Relaxed surfaces of ScPdAu2 (P4/mmm)

Miller indices refer to the conventional cell with roughly a = 4.0 Å, c = 4.1 Å. A slab's termination, or an adsorbate's site, needn't be the most stable one. Unless it was free, the lattice is the bulk crystal's, which may come from another functional.

A (111) slab with C added as an adsorbate (6 Au, 1 C, 3 Pd and 3 Sc atoms), relaxed in RPBE with the first 8 atoms held:
13
Lattice="5.8773 0 0 2.8567 5.1363 0 0 0 19.7194" pbc="T T F"
Sc 2.758 1.622 6.247
Au 5.727 1.653 6.152
Au 4.228 4.202 6.152
Pd 7.11 4.181 6.312
Pd 1.346 0.792 8.61
Au 4.285 0.792 8.61
Au 2.775 3.36 8.61
Sc 5.713 3.36 8.61
Pd 4.201 2.488 10.942
Au 7.132 2.561 10.969
Au 2.784 0.019 11.057
Sc 5.629 0.07 11.241
C 4.211 4.067 12.034

A (111) slab with C added as an adsorbate (6 Au, 1 C, 3 Pd and 3 Sc atoms), relaxed in RPBE with the first 8 atoms held:
13
Lattice="5.8773 0 0 2.8567 5.1363 0 0 0 19.7194" pbc="T T F"
Sc 2.758 1.622 6.247
Au 5.727 1.653 6.152
Au 4.228 4.202 6.152
Pd 7.11 4.181 6.312
Pd 1.346 0.792 8.61
Au 4.285 0.792 8.61
Au 2.775 3.36 8.61
Sc 5.713 3.36 8.61
Pd 4.239 2.356 10.95
Au 5.569 4.954 11.005
Au 7.061 2.402 11.113
Sc 8.523 5.119 11.181
C 2.856 3.175 11.993

A (111) slab with C added as an adsorbate (6 Au, 1 C, 3 Pd and 3 Sc atoms), relaxed in RPBE with the first 8 atoms held:
13
Lattice="5.8773 0 0 2.8567 5.1363 0 0 0 19.7194" pbc="T T F"
Sc 2.758 1.622 6.247
Au 5.727 1.653 6.152
Au 4.228 4.202 6.152
Pd 7.11 4.181 6.312
Pd 1.346 0.792 8.61
Au 4.285 0.792 8.61
Au 2.775 3.36 8.61
Sc 5.713 3.36 8.61
Pd 4.337 2.551 10.854
Au 2.75 0.005 11.045
Au 1.341 2.401 11.045
Sc 8.67 5.099 11.195
C 7.016 4.126 12.065

A (111) slab with CH3 added as an adsorbate (6 Au, 1 C, 3 H, 3 Pd and 3 Sc atoms), relaxed in RPBE with the first 8 atoms held:
16
Lattice="5.8773 0 0 2.8567 5.1363 0 0 0 19.7194" pbc="T T F"
Sc 2.758 1.622 6.247
Au 5.727 1.653 6.152
Au 4.228 4.202 6.152
Pd 7.11 4.181 6.312
Pd 1.346 0.792 8.61
Au 4.285 0.792 8.61
Au 2.775 3.36 8.61
Sc 5.713 3.36 8.61
Pd 4.291 2.524 10.879
Au 7.142 2.499 10.973
Au 5.656 5.027 10.973
Sc 8.61 5.062 11.483
C 8.585 5.05 13.649
H 0.755 0.41 14.045
H 4.847 0.452 14.04
H 2.682 4.022 14.048

A (111) slab with CH3 added as an adsorbate (6 Au, 1 C, 3 H, 3 Pd and 3 Sc atoms), relaxed in RPBE with the first 8 atoms held:
16
Lattice="5.8773 0 0 2.8567 5.1363 0 0 0 19.7194" pbc="T T F"
Sc 2.758 1.622 6.247
Au 5.727 1.653 6.152
Au 4.228 4.202 6.152
Pd 7.11 4.181 6.312
Pd 1.346 0.792 8.61
Au 4.285 0.792 8.61
Au 2.775 3.36 8.61
Sc 5.713 3.36 8.61
Au 6.986 2.31 10.994
Pd 4.09 2.471 11.021
Au 5.723 4.963 10.976
Sc 2.712 4.858 11.135
C 3.374 3.644 12.987
H 3.906 4.587 13.242
H 2.326 3.719 13.344
H 3.851 2.86 13.586

A (111) slab (6 Au, 3 Pd and 3 Sc atoms), relaxed in RPBE with the first 8 atoms held:
12
Lattice="5.8773 0 0 2.8567 5.1363 0 0 0 19.7194" pbc="T T F"
Sc 2.758 1.622 6.247
Au 5.727 1.653 6.152
Au 4.228 4.202 6.152
Pd 7.11 4.181 6.312
Pd 1.346 0.792 8.61
Au 4.285 0.792 8.61
Au 2.775 3.36 8.61
Sc 5.713 3.36 8.61
Pd 4.31 2.535 10.914
Sc 8.657 5.091 10.971
Au 7.192 2.513 11.076
Au 5.692 5.064 11.076
